Relaxed structures: In0.4375Ga0.5625As0.625P0.375/In0.4375Al0.5625P on GaAs(001)

Each layer is strained to the substrate's lattice, and an alloy is one quasirandom cell.

A superlattice of the two layers (Al14As13Ga12In22P35), relaxed in r2SCAN:
96
Lattice="7.9917 0 0 0 7.9917 0 0 0 34.4866" pbc="T T T"
In 7.947 0.016 0.727
In 4.036 0.007 0.819
Ga 4.01 3.962 0.803
In 7.982 3.978 0.75
P 2.086 3.9 2.196
P 5.909 3.928 2.212
P 6.026 0.084 2.347
As 1.964 0.092 2.356
Ga 6.014 2.049 3.65
Ga 1.981 2.097 3.731
In 1.992 5.898 3.746
In 5.999 5.962 3.714
P 7.959 2.13 5.029
As 4.034 2.027 5.127
P 7.977 5.874 5.246
As 4.009 5.989 5.351
In 7.969 0.059 6.533
Ga 4.02 0.067 6.619
Ga 7.921 3.945 6.568
Ga 4.062 3.946 6.658
As 1.978 3.898 7.932
P 6.009 3.971 8.02
As 5.912 0.001 8.14
As 2.082 0.106 8.05
Ga 5.979 2.077 9.443
Ga 2.025 2.046 9.48
Ga 5.966 5.889 9.464
In 2.024 5.956 9.509
As 7.988 2.024 10.807
As 4.012 2.126 10.897
As 7.878 5.97 10.957
As 4.105 5.851 11.059
In 4.06 0.052 12.446
In 7.923 0.061 12.479
In 7.984 3.933 12.549
Ga 4.016 3.918 12.553
As 2.01 0.091 14.016
P 2.105 3.89 13.967
P 5.895 3.865 13.989
P 5.977 0.127 14.062
In 5.966 5.977 15.389
Ga 2.009 2.046 15.458
Ga 5.982 2.014 15.462
In 2.036 5.936 15.461
P 0 2.03 16.739
P 7.97 5.97 16.875
As 3.995 1.999 16.956
As 4.033 6 17.103
In 7.975 0.031 18.314
Al 4.015 3.974 18.425
In 7.962 3.969 18.367
Al 4.009 0.029 18.452
P 2.087 4.067 19.764
P 2.063 7.928 19.786
P 5.927 0.03 19.859
P 5.895 3.972 19.853
Al 2.032 5.983 21.143
Al 5.959 5.985 21.142
In 2.035 2.014 21.236
Al 5.959 2.012 21.199
P 7.988 5.897 22.41
P 3.999 5.998 22.522
P 7.873 2.097 22.568
P 4.12 1.998 22.679
Al 4.026 4.038 23.906
Al 7.954 4.041 23.905
In 7.95 7.948 23.918
Al 4.029 7.954 23.909
P 2.108 0.001 25.249
P 2.005 4.004 25.159
P 5.978 4.115 25.278
P 5.871 7.883 25.37
In 2.059 2.023 26.748
In 5.941 2.022 26.749
In 2.057 5.976 26.749
Al 5.945 5.978 26.749
P 7.887 6.003 28.062
P 0.004 1.988 28.194
P 4.114 5.976 28.262
P 4 2.008 28.391
Al 4.027 4.033 29.647
In 7.952 4.041 29.633
Al 4.029 7.947 29.634
In 7.948 7.944 29.672
P 2.095 4.129 30.991
P 2.116 7.853 31.017
P 5.887 4.01 31.109
P 5.86 7.973 31.147
In 2.061 2.007 32.367
Al 5.933 2.017 32.41
Al 2.056 5.974 32.456
Al 5.935 5.968 32.466
P 7.9 2.002 33.681
P 0.001 5.987 33.682
P 4.09 2.083 33.871
P 3.995 5.89 33.873
